Relaxed structures from a DFT study of these cases:
- SiHCl3 adsorbed on Si(110), with one H on each top Si atom
- the reaction Si-H* + SiHCl3 → Si-Cl* + SiH2Cl2 on Si(110), with one H on each top Si atom
- the reaction Si-H* + SiHCl3 → Si-SiHCl2* + HCl on Si(110), with one H on each top Si atom
- the reaction Si-H* + SiHCl3 → Si-SiCl3* + H2 on Si(110), with one H on each top Si atom

They can include metastable forms and reference structures, such as a clean host or a free molecule. Learned potentials proposed many of the starting structures, and made any amorphous part.

A slab (Cl3H25Si61), relaxed in r2SCAN+rVV10 with the first 24 atoms held:
89
Lattice="11.531 0 0 0 10.8715 0 0 0 27.5" pbc="T T F"
H 0 0.874 6
H 3.844 0.874 6
H 7.687 0.874 6
H 1.922 3.203 6
H 5.766 3.203 6
H 9.609 3.203 6
H 0 6.31 6
H 3.844 6.31 6
H 7.687 6.31 6
H 1.922 8.639 6
H 5.766 8.639 6
H 9.609 8.639 6
Si 0 0 7.214
Si 3.844 0 7.214
Si 7.687 0 7.214
Si 1.922 4.077 7.214
Si 5.766 4.077 7.214
Si 9.609 4.077 7.214
Si 0 5.436 7.214
Si 3.844 5.436 7.214
Si 7.687 5.436 7.214
Si 1.922 9.513 7.214
Si 5.766 9.513 7.214
Si 9.609 9.513 7.214
Si 0 1.359 9.129
Si 3.843 1.359 9.128
Si 7.687 1.359 9.13
Si 1.922 2.718 9.128
Si 5.765 2.717 9.129
Si 9.609 2.717 9.128
Si 0 6.795 9.129
Si 3.844 6.795 9.129
Si 7.687 6.796 9.125
Si 1.922 8.154 9.13
Si 5.765 8.154 9.128
Si 9.609 8.154 9.128
Si 0 0.002 11.049
Si 3.844 0.002 11.049
Si 1.922 4.076 11.048
Si 5.766 4.075 11.048
Si 9.609 4.075 11.048
Si 0 5.434 11.048
Si 3.844 5.434 11.048
Si 7.687 5.433 11.038
Si 1.922 9.514 11.049
Si 5.765 9.515 11.046
Si 9.609 9.515 11.046
Si 7.687 0.002 11.052
Si 3.845 1.361 12.97
Si 7.687 1.356 12.978
Si 11.529 1.361 12.97
Si 1.922 2.719 12.969
Si 5.768 2.721 12.973
Si 9.607 2.721 12.974
Si 0 6.793 12.967
Si 3.844 6.793 12.967
Si 7.687 6.794 12.951
Si 1.922 8.153 12.968
Si 5.765 8.152 12.962
Si 9.609 8.152 12.962
Si 1.922 4.087 14.879
Si 5.767 4.093 14.884
Si 9.607 4.093 14.885
Si 0.001 5.431 14.882
Si 3.843 5.431 14.882
Si 7.687 5.439 14.866
Si 1.922 9.521 14.878
Si 5.762 9.511 14.877
Si 9.613 9.511 14.877
Si 3.845 10.861 14.877
Si 7.687 10.851 14.888
Si 11.529 10.861 14.877
H 7.686 6.355 16.045
H 7.688 0.849 16.105
H 3.848 0.86 16.092
H 11.527 0.86 16.093
H 1.922 3.213 16.093
H 5.773 3.213 16.093
H 9.601 3.213 16.093
H 0.007 6.31 16.091
H 3.837 6.31 16.091
H 1.922 8.648 16.092
H 5.747 8.628 16.082
H 9.628 8.628 16.083
Cl 6.035 5.504 18.603
Cl 9.36 5.518 18.592
Cl 7.685 8.386 18.602
Si 7.696 6.467 19.266
H 7.7 6.463 20.732

A slab (Cl3H25Si61), relaxed in r2SCAN+rVV10 with the first 24 atoms held:
89
Lattice="11.531 0 0 0 10.8715 0 0 0 27.5" pbc="T T F"
H 0 0.874 6
H 3.844 0.874 6
H 7.687 0.874 6
H 1.922 3.203 6
H 5.766 3.203 6
H 9.609 3.203 6
H 0 6.31 6
H 3.844 6.31 6
H 7.687 6.31 6
H 1.922 8.639 6
H 5.766 8.639 6
H 9.609 8.639 6
Si 0 0 7.214
Si 3.844 0 7.214
Si 7.687 0 7.214
Si 1.922 4.077 7.214
Si 5.766 4.077 7.214
Si 9.609 4.077 7.214
Si 0 5.436 7.214
Si 3.844 5.436 7.214
Si 7.687 5.436 7.214
Si 1.922 9.513 7.214
Si 5.766 9.513 7.214
Si 9.609 9.513 7.214
Si 0 1.359 9.129
Si 3.844 1.359 9.129
Si 7.687 1.359 9.129
Si 1.922 2.718 9.129
Si 5.765 2.717 9.128
Si 9.61 2.717 9.128
Si 0 6.796 9.129
Si 3.844 6.796 9.128
Si 7.687 6.796 9.127
Si 1.922 8.154 9.129
Si 5.766 8.154 9.129
Si 9.609 8.154 9.129
Si 0 0 11.048
Si 3.844 0 11.049
Si 7.687 0.002 11.05
Si 1.922 4.077 11.048
Si 5.765 4.077 11.046
Si 9.609 4.077 11.046
Si 0 5.436 11.048
Si 3.844 5.436 11.047
Si 7.687 5.435 11.043
Si 1.922 9.514 11.048
Si 5.766 9.513 11.049
Si 9.608 9.513 11.049
Si -0.001 1.36 12.968
Si 3.845 1.36 12.969
Si 7.687 1.362 12.97
Si 1.922 2.719 12.969
Si 5.765 2.721 12.968
Si 9.61 2.721 12.967
Si 0 6.795 12.967
Si 3.844 6.796 12.967
Si 7.687 6.789 12.963
Si 1.922 8.154 12.967
Si 5.767 8.152 12.968
Si 9.607 8.152 12.967
Si 1.922 4.087 14.879
Si 5.762 4.086 14.882
Si 9.613 4.085 14.88
Si 0.001 5.431 14.88
Si 3.842 5.431 14.879
Si 7.688 5.422 14.874
Si 1.921 9.521 14.878
Si 5.767 9.519 14.879
Si 9.608 9.52 14.878
Si 3.845 10.862 14.879
Si 7.687 10.865 14.88
Si 11.53 10.863 14.878
H 3.844 0.863 16.093
H 7.688 0.867 16.095
H 11.529 0.864 16.093
H 1.922 3.214 16.093
H 5.752 3.203 16.087
H 9.624 3.2 16.084
H 0.004 6.308 16.091
H 3.837 6.309 16.089
H 7.689 6.321 16.065
H 1.921 8.648 16.092
H 5.77 8.644 16.091
H 9.607 8.645 16.091
Cl 7.719 3.809 18.573
Cl 5.978 6.63 18.63
Cl 9.305 6.721 18.659
Si 7.662 5.708 19.291
H 7.651 5.674 20.757

A slab (Cl3H25Si61), relaxed in r2SCAN+rVV10 with the first 24 atoms held:
89
Lattice="11.531 0 0 0 10.8715 0 0 0 27.5" pbc="T T F"
H 0 0.874 6
H 3.844 0.874 6
H 7.687 0.874 6
H 1.922 3.203 6
H 5.766 3.203 6
H 9.609 3.203 6
H 0 6.31 6
H 3.844 6.31 6
H 7.687 6.31 6
H 1.922 8.639 6
H 5.766 8.639 6
H 9.609 8.639 6
Si 0 0 7.214
Si 3.844 0 7.214
Si 7.687 0 7.214
Si 1.922 4.077 7.214
Si 5.766 4.077 7.214
Si 9.609 4.077 7.214
Si 0 5.436 7.214
Si 3.844 5.436 7.214
Si 7.687 5.436 7.214
Si 1.922 9.513 7.214
Si 5.766 9.513 7.214
Si 9.609 9.513 7.214
Si 0 1.359 9.128
Si 3.843 1.359 9.128
Si 7.687 1.359 9.13
Si 1.922 2.718 9.128
Si 5.765 2.717 9.129
Si 9.609 2.717 9.129
Si 0 6.795 9.129
Si 3.844 6.795 9.13
Si 7.687 6.796 9.124
Si 1.922 8.154 9.13
Si 5.765 8.154 9.128
Si 9.609 8.154 9.128
Si 0 0.003 11.049
Si 3.844 0.003 11.049
Si 1.922 4.075 11.048
Si 5.766 4.074 11.05
Si 9.608 4.074 11.05
Si 0 5.433 11.047
Si 3.844 5.433 11.048
Si 7.687 5.433 11.037
Si 1.922 9.515 11.049
Si 5.765 9.516 11.046
Si 9.609 9.516 11.045
Si 7.687 0.003 11.053
Si 7.687 6.795 12.947
Si 3.845 1.362 12.971
Si 7.687 1.355 12.981
Si 11.529 1.361 12.971
Si 1.921 2.718 12.969
Si 5.768 2.721 12.977
Si 9.606 2.722 12.977
Si 0 6.794 12.964
Si 3.843 6.793 12.967
Si 1.922 8.154 12.967
Si 5.765 8.152 12.96
Si 9.609 8.153 12.959
Si 1.92 4.088 14.879
Si 5.768 4.096 14.886
Si 9.606 4.097 14.886
Si 0.001 5.434 14.88
Si 3.841 5.432 14.882
Si 7.687 5.444 14.863
Si 1.921 9.52 14.879
Si 5.761 9.509 14.876
Si 9.613 9.508 14.876
Si 7.687 10.846 14.89
Si 3.845 10.86 14.878
Si 11.528 10.86 14.878
H 7.686 6.363 16.038
H 7.687 0.845 16.107
H 3.851 0.857 16.095
H 11.522 0.857 16.095
H 1.915 3.213 16.092
H 5.777 3.223 16.1
H 9.598 3.225 16.1
H 0.011 6.314 16.088
H 3.835 6.31 16.092
H 1.921 8.647 16.093
H 5.742 8.622 16.079
H 9.632 8.621 16.078
Cl 6.093 5.673 18.624
Cl 9.419 5.747 18.573
Cl 7.691 8.585 18.574
Si 7.744 6.673 19.256
H 7.765 6.685 20.722

A slab (Cl3H25Si61), relaxed in r2SCAN+rVV10 with the first 24 atoms held:
89
Lattice="11.531 0 0 0 10.8715 0 0 0 27.5" pbc="T T F"
H 0 0.874 6
H 3.844 0.874 6
H 7.687 0.874 6
H 1.922 3.203 6
H 5.766 3.203 6
H 9.609 3.203 6
H 0 6.31 6
H 3.844 6.31 6
H 7.687 6.31 6
H 1.922 8.639 6
H 5.766 8.639 6
H 9.609 8.639 6
Si 0 0 7.214
Si 3.844 0 7.214
Si 7.687 0 7.214
Si 1.922 4.077 7.214
Si 5.766 4.077 7.214
Si 9.609 4.077 7.214
Si 0 5.436 7.214
Si 3.844 5.436 7.214
Si 7.687 5.436 7.214
Si 1.922 9.513 7.214
Si 5.766 9.513 7.214
Si 9.609 9.513 7.214
Si 0 1.358 9.129
Si 3.844 1.358 9.129
Si 7.687 1.358 9.13
Si 1.922 2.716 9.124
Si 5.766 2.718 9.129
Si 9.609 2.718 9.129
Si 0 6.796 9.129
Si 3.844 6.796 9.129
Si 7.687 6.795 9.129
Si 1.922 8.154 9.13
Si 5.766 8.154 9.129
Si 9.609 8.154 9.128
Si 1.922 4.08 11.035
Si 5.766 4.079 11.048
Si 9.609 4.079 11.048
Si 0 5.438 11.049
Si 3.844 5.438 11.049
Si 7.688 5.438 11.049
Si 5.766 9.51 11.049
Si 9.609 9.51 11.049
Si 0 10.869 11.047
Si 3.844 10.869 11.047
Si 7.687 10.87 11.049
Si 1.922 9.51 11.052
Si 1.922 2.718 12.945
Si 0 1.361 12.962
Si 3.845 1.361 12.963
Si 7.687 1.359 12.968
Si 5.766 2.72 12.967
Si 9.609 2.72 12.966
Si 0.001 6.791 12.976
Si 3.843 6.79 12.976
Si 7.688 6.795 12.97
Si 1.922 8.154 12.977
Si 5.764 8.153 12.971
Si 9.611 8.153 12.971
Si 3.845 0 14.877
Si 11.53 0 14.877
Si 1.922 4.077 14.854
Si 5.769 4.08 14.883
Si 9.607 4.08 14.882
Si 0.001 5.418 14.888
Si 3.844 5.418 14.888
Si 7.688 5.427 14.88
Si 1.922 9.53 14.885
Si 5.765 9.524 14.88
Si 9.61 9.524 14.88
Si 7.687 10.865 14.88
H 1.922 3.15 16.024
H 3.854 0.881 16.087
H 7.687 0.867 16.093
H 11.521 0.881 16.087
H 5.778 3.199 16.09
H 9.597 3.199 16.089
H 0.013 6.291 16.101
H 3.831 6.291 16.101
H 7.688 6.301 16.093
H 1.922 8.66 16.102
H 5.76 8.653 16.095
H 9.615 8.653 16.095
H 1.918 1.455 17.89
Cl 0.252 3.7 18.579
Cl 3.577 3.704 18.586
Si 1.915 2.563 18.85
Cl 1.911 1.816 20.737

A slab (Cl3H25Si61), relaxed in r2SCAN+rVV10 with the first 24 atoms held:
89
Lattice="11.531 0 0 0 10.8715 0 0 0 27.5" pbc="T T F"
H 0 0.874 6
H 3.844 0.874 6
H 7.687 0.874 6
H 1.922 3.203 6
H 5.766 3.203 6
H 9.609 3.203 6
H 0 6.31 6
H 3.844 6.31 6
H 7.687 6.31 6
H 1.922 8.639 6
H 5.766 8.639 6
H 9.609 8.639 6
Si 0 0 7.214
Si 3.844 0 7.214
Si 7.687 0 7.214
Si 1.922 4.077 7.214
Si 5.766 4.077 7.214
Si 9.609 4.077 7.214
Si 0 5.436 7.214
Si 3.844 5.436 7.214
Si 7.687 5.436 7.214
Si 1.922 9.513 7.214
Si 5.766 9.513 7.214
Si 9.609 9.513 7.214
Si 0 1.359 9.129
Si 3.844 1.359 9.129
Si 7.687 1.359 9.129
Si 1.922 2.716 9.126
Si 5.766 2.718 9.129
Si 9.609 2.718 9.129
Si -0.001 6.796 9.128
Si 3.844 6.796 9.128
Si 7.687 6.795 9.129
Si 1.922 8.154 9.129
Si 5.766 8.154 9.129
Si 9.609 8.154 9.129
Si 0 0 11.049
Si 3.844 0 11.049
Si 7.687 0 11.049
Si 1.922 4.079 11.039
Si 5.766 4.078 11.048
Si 9.609 4.077 11.048
Si -0.001 5.437 11.046
Si 3.844 5.437 11.046
Si 7.687 5.437 11.049
Si 1.922 9.512 11.049
Si 5.765 9.512 11.049
Si 9.609 9.512 11.049
Si 0.001 1.362 12.967
Si 3.842 1.362 12.967
Si 7.687 1.359 12.968
Si 1.922 2.723 12.957
Si 5.765 2.719 12.968
Si 9.609 2.719 12.968
Si 0 6.791 12.968
Si 3.843 6.791 12.968
Si 7.687 6.795 12.971
Si 1.922 8.151 12.969
Si 5.764 8.153 12.969
Si 9.61 8.153 12.97
Si 1.922 4.083 14.87
Si 5.766 4.083 14.881
Si 9.608 4.083 14.881
Si -0.001 5.425 14.882
Si 3.844 5.426 14.881
Si 7.687 5.426 14.881
Si 1.922 9.523 14.877
Si 5.763 9.523 14.879
Si 9.611 9.523 14.879
Si 0.001 10.867 14.879
Si 3.842 10.868 14.879
Si 7.687 10.863 14.879
H 0.003 0.87 16.093
H 3.84 0.87 16.093
H 7.687 0.865 16.092
H 1.922 3.177 16.056
H 5.769 3.204 16.091
H 9.604 3.204 16.091
H 3.848 6.31 16.085
H 7.687 6.3 16.095
H 11.526 6.309 16.086
H 1.922 8.649 16.09
H 5.761 8.65 16.094
H 9.614 8.651 16.094
Cl 0.265 3.912 18.611
Cl 3.592 3.928 18.603
Cl 1.914 6.789 18.596
Si 1.926 4.877 19.276
H 1.929 4.879 20.742

A slab (Cl3H25Si61), relaxed in r2SCAN+rVV10 with the first 24 atoms held:
89
Lattice="11.531 0 0 0 10.8715 0 0 0 27.5" pbc="T T F"
H 0 0.874 6
H 3.844 0.874 6
H 7.687 0.874 6
H 1.922 3.203 6
H 5.766 3.203 6
H 9.609 3.203 6
H 0 6.31 6
H 3.844 6.31 6
H 7.687 6.31 6
H 1.922 8.639 6
H 5.766 8.639 6
H 9.609 8.639 6
Si 0 0 7.214
Si 3.844 0 7.214
Si 7.687 0 7.214
Si 1.922 4.077 7.214
Si 5.766 4.077 7.214
Si 9.609 4.077 7.214
Si 0 5.436 7.214
Si 3.844 5.436 7.214
Si 7.687 5.436 7.214
Si 1.922 9.513 7.214
Si 5.766 9.513 7.214
Si 9.609 9.513 7.214
Si -0.001 1.361 9.128
Si 3.845 1.359 9.128
Si 7.688 1.359 9.126
Si 1.922 2.72 9.128
Si 5.766 2.718 9.128
Si 9.61 2.719 9.129
Si 0.001 6.794 9.129
Si 3.842 6.794 9.129
Si 7.687 6.795 9.129
Si 1.922 8.153 9.129
Si 5.766 8.153 9.128
Si 9.61 8.153 9.127
Si 0.001 0 11.047
Si 3.845 -0.001 11.047
Si 1.923 4.079 11.048
Si 5.766 4.077 11.049
Si 9.608 4.079 11.048
Si 0 5.436 11.049
Si 3.844 5.437 11.05
Si 7.687 5.438 11.049
Si 1.922 9.512 11.049
Si 5.766 9.511 11.046
Si 9.611 9.511 11.045
Si 7.689 10.87 11.04
Si 0 1.361 12.966
Si 3.846 1.36 12.967
Si 7.687 1.354 12.957
Si 1.923 2.72 12.968
Si 5.768 2.716 12.966
Si 9.607 2.717 12.967
Si 0 6.794 12.97
Si 3.845 6.795 12.971
Si 7.687 6.797 12.97
Si 1.923 8.153 12.971
Si 5.765 8.157 12.969
Si 9.611 8.155 12.967
Si 1.923 4.086 14.88
Si 5.767 4.081 14.881
Si 9.608 4.082 14.881
Si 3.846 5.426 14.882
Si 7.687 5.427 14.881
Si 11.53 5.426 14.881
Si 1.923 9.524 14.879
Si 5.762 9.524 14.882
Si 9.614 9.523 14.878
Si 0.002 10.868 14.877
Si 3.842 10.869 14.88
Si 7.688 10.86 14.868
H 0.003 0.874 16.088
H 3.835 0.876 16.09
H 7.687 0.89 16.057
H 1.922 3.212 16.093
H 5.769 3.204 16.092
H 9.606 3.205 16.093
H 3.849 6.298 16.097
H 7.687 6.303 16.094
H 11.527 6.3 16.094
H 5.753 8.644 16.088
H 9.627 8.643 16.085
H 1.923 8.653 16.095
Cl 5.987 0.623 18.621
Cl 7.726 8.673 18.584
Cl 9.315 0.712 18.654
Si 7.67 10.576 19.29
H 7.656 10.552 20.756

A slab (Cl2H24Si61), relaxed in r2SCAN+rVV10 with the first 24 atoms held:
87
Lattice="11.531 0 0 0 10.8715 0 0 0 27.5" pbc="T T F"
H 0 0.874 6
H 3.844 0.874 6
H 7.687 0.874 6
H 1.922 3.203 6
H 5.766 3.203 6
H 9.609 3.203 6
H 0 6.31 6
H 3.844 6.31 6
H 7.687 6.31 6
H 1.922 8.639 6
H 5.766 8.639 6
H 9.609 8.639 6
Si 0 0 7.214
Si 3.844 0 7.214
Si 7.687 0 7.214
Si 1.922 4.077 7.214
Si 5.766 4.077 7.214
Si 9.609 4.077 7.214
Si 0 5.436 7.214
Si 3.844 5.436 7.214
Si 7.687 5.436 7.214
Si 1.922 9.513 7.214
Si 5.766 9.513 7.214
Si 9.609 9.513 7.214
Si 3.846 1.36 9.128
Si 7.687 1.359 9.128
Si 11.53 1.358 9.13
Si 1.921 2.717 9.128
Si 5.768 2.722 9.13
Si 9.607 2.719 9.124
Si 3.844 6.794 9.127
Si 7.687 6.791 9.144
Si 11.53 6.798 9.125
Si 1.923 8.151 9.125
Si 5.767 8.15 9.124
Si 9.606 8.153 9.129
Si 1.918 4.084 11.041
Si 5.767 4.084 11.049
Si 9.608 4.082 11.038
Si 3.842 5.439 11.048
Si 11.528 5.442 11.042
Si 1.925 9.507 11.044
Si 5.769 9.505 11.04
Si 0.002 10.861 11.044
Si 3.846 10.866 11.042
Si 7.686 10.867 11.045
Si 7.687 5.444 11.088
Si 9.606 9.507 11.051
Si 3.835 1.369 12.948
Si 9.616 2.699 12.93
Si 0.007 1.349 12.958
Si 7.685 1.357 12.96
Si 1.918 2.724 12.954
Si 5.763 2.717 12.957
Si 0.001 6.797 12.965
Si 3.845 6.794 12.971
Si 7.69 6.804 13.037
Si 1.923 8.156 12.969
Si 5.762 8.16 12.969
Si 9.613 8.16 12.983
Si 9.631 4.041 14.84
Si 3.823 0.021 14.861
Si 7.676 0.004 14.881
Si 11.53 0 14.882
Si 1.928 4.081 14.871
Si 5.754 4.056 14.884
Si 0.003 5.416 14.862
Si 3.85 5.425 14.881
Si 7.694 5.379 14.941
Si 1.918 9.528 14.876
Si 9.602 9.539 14.884
Si 5.739 9.555 14.852
H 9.672 3.144 16.031
H 5.694 8.675 16.049
H 0.009 0.882 16.089
H 3.826 0.893 16.075
H 7.675 0.885 16.088
H 1.92 3.204 16.081
H 5.725 3.163 16.08
H 3.852 6.295 16.097
H 11.528 6.287 16.076
H 1.933 8.658 16.092
H 9.6 8.659 16.095
Si 8.016 6.042 17.181
H 9.375 6.564 17.434
Cl 6.711 7.353 18.068
Cl 7.86 4.278 18.237

A slab (Cl2H24Si61), relaxed in r2SCAN+rVV10 with the first 24 atoms held:
87
Lattice="11.531 0 0 0 10.8715 0 0 0 27.5" pbc="T T F"
H 0 0.874 6
H 3.844 0.874 6
H 7.687 0.874 6
H 1.922 3.203 6
H 5.766 3.203 6
H 9.609 3.203 6
H 0 6.31 6
H 3.844 6.31 6
H 7.687 6.31 6
H 1.922 8.639 6
H 5.766 8.639 6
H 9.609 8.639 6
Si 0 0 7.214
Si 3.844 0 7.214
Si 7.687 0 7.214
Si 1.922 4.077 7.214
Si 5.766 4.077 7.214
Si 9.609 4.077 7.214
Si 0 5.436 7.214
Si 3.844 5.436 7.214
Si 7.687 5.436 7.214
Si 1.922 9.513 7.214
Si 5.766 9.513 7.214
Si 9.609 9.513 7.214
Si 3.846 1.36 9.128
Si 7.687 1.358 9.131
Si 11.529 1.36 9.128
Si 1.922 2.716 9.126
Si 5.768 2.719 9.13
Si 9.607 2.719 9.129
Si 3.845 6.796 9.126
Si 7.687 6.792 9.138
Si 11.529 6.796 9.125
Si 1.922 8.153 9.128
Si 5.768 8.153 9.128
Si 9.607 8.153 9.128
Si 1.922 4.081 11.038
Si 3.845 5.435 11.041
Si 11.529 5.435 11.041
Si 1.922 9.513 11.045
Si 5.768 9.51 11.046
Si 9.607 9.51 11.047
Si 3.845 10.869 11.044
Si 11.53 10.869 11.044
Si 7.687 0.001 11.053
Si 5.769 4.078 11.05
Si 9.606 4.077 11.05
Si 7.687 5.441 11.072
Si 0.002 1.365 12.956
Si 3.841 1.365 12.956
Si 7.687 1.351 12.982
Si 1.922 2.721 12.952
Si 5.767 2.717 12.968
Si 9.608 2.717 12.968
Si 0.003 6.79 12.959
Si 3.841 6.791 12.959
Si 7.687 6.804 13.007
Si 1.922 8.154 12.965
Si 5.758 8.155 12.969
Si 9.616 8.155 12.969
Si 0.011 0.009 14.869
Si 3.832 0.009 14.868
Si 1.922 4.077 14.865
Si 5.754 4.078 14.885
Si 9.62 4.078 14.885
Si 0.009 5.428 14.871
Si 3.835 5.428 14.87
Si 7.687 5.414 14.921
Si 1.922 9.525 14.874
Si 5.742 9.529 14.872
Si 9.632 9.53 14.872
Si 7.687 10.845 14.897
H 7.687 0.849 16.109
H 0.009 0.881 16.083
H 3.834 0.881 16.082
H 1.922 3.202 16.077
H 5.751 3.192 16.087
H 9.623 3.192 16.087
H 0.04 6.321 16.065
H 3.804 6.32 16.065
H 5.678 8.646 16.076
H 9.696 8.647 16.077
H 1.922 8.66 16.092
Si 7.686 6.47 17.042
H 7.686 7.943 17.086
Cl 6.032 5.861 18.105
Cl 9.343 5.863 18.104

A slab (Cl3H23Si61), relaxed in r2SCAN+rVV10 with the first 24 atoms held:
87
Lattice="11.531 0 0 0 10.8715 0 0 0 27.5" pbc="T T F"
H 0 0.874 6
H 3.844 0.874 6
H 7.687 0.874 6
H 1.922 3.203 6
H 5.766 3.203 6
H 9.609 3.203 6
H 0 6.31 6
H 3.844 6.31 6
H 7.687 6.31 6
H 1.922 8.639 6
H 5.766 8.639 6
H 9.609 8.639 6
Si 0 0 7.214
Si 3.844 0 7.214
Si 7.687 0 7.214
Si 1.922 4.077 7.214
Si 5.766 4.077 7.214
Si 9.609 4.077 7.214
Si 0 5.436 7.214
Si 3.844 5.436 7.214
Si 7.687 5.436 7.214
Si 1.922 9.513 7.214
Si 5.766 9.513 7.214
Si 9.609 9.513 7.214
Si 3.844 1.362 9.127
Si 7.691 1.356 9.127
Si 11.527 1.356 9.127
Si 1.918 2.719 9.129
Si 5.769 2.718 9.129
Si 9.609 2.718 9.127
Si 3.844 6.798 9.124
Si 7.691 6.798 9.127
Si 11.527 6.798 9.127
Si 1.921 8.151 9.123
Si 5.767 8.151 9.123
Si 9.609 8.161 9.152
Si 1.919 4.09 11.041
Si 5.768 4.09 11.041
Si 9.609 4.081 11.043
Si 3.843 5.442 11.041
Si 7.694 5.448 11.049
Si 11.524 5.448 11.049
Si 1.922 9.505 11.041
Si 5.766 9.505 11.041
Si 0 10.861 11.041
Si 3.844 10.863 11.037
Si 7.687 10.862 11.041
Si 9.609 9.502 11.105
Si 0.01 1.368 12.936
Si 3.844 1.361 12.943
Si 7.677 1.368 12.935
Si 1.93 2.723 12.949
Si 5.758 2.723 12.948
Si 9.609 2.709 12.949
Si 0.002 6.788 12.988
Si 3.844 6.791 12.966
Si 7.685 6.788 12.988
Si 1.923 8.15 12.963
Si 5.764 8.151 12.963
Si 9.609 8.148 13.07
Si 0.035 0.039 14.862
Si 3.844 0.008 14.856
Si 7.653 0.039 14.862
Si 1.933 4.064 14.873
Si 5.754 4.064 14.873
Si 9.609 4.052 14.869
Si 0.004 5.387 14.87
Si 3.844 5.421 14.875
Si 7.683 5.387 14.87
Si 1.932 9.529 14.86
Si 5.756 9.529 14.86
Si 9.609 9.608 14.969
H 0.094 0.943 16.046
H 7.594 0.944 16.046
H 3.843 0.879 16.07
H 1.943 3.182 16.079
H 5.745 3.183 16.079
H 9.609 3.169 16.075
H 0 6.254 16.082
H 3.844 6.291 16.09
H 7.687 6.253 16.082
H 1.952 8.66 16.072
H 5.736 8.659 16.072
Si 9.609 9.12 17.282
Cl 7.962 8.153 18.018
Cl 11.256 8.152 18.018
Cl 9.61 0.099 18.177
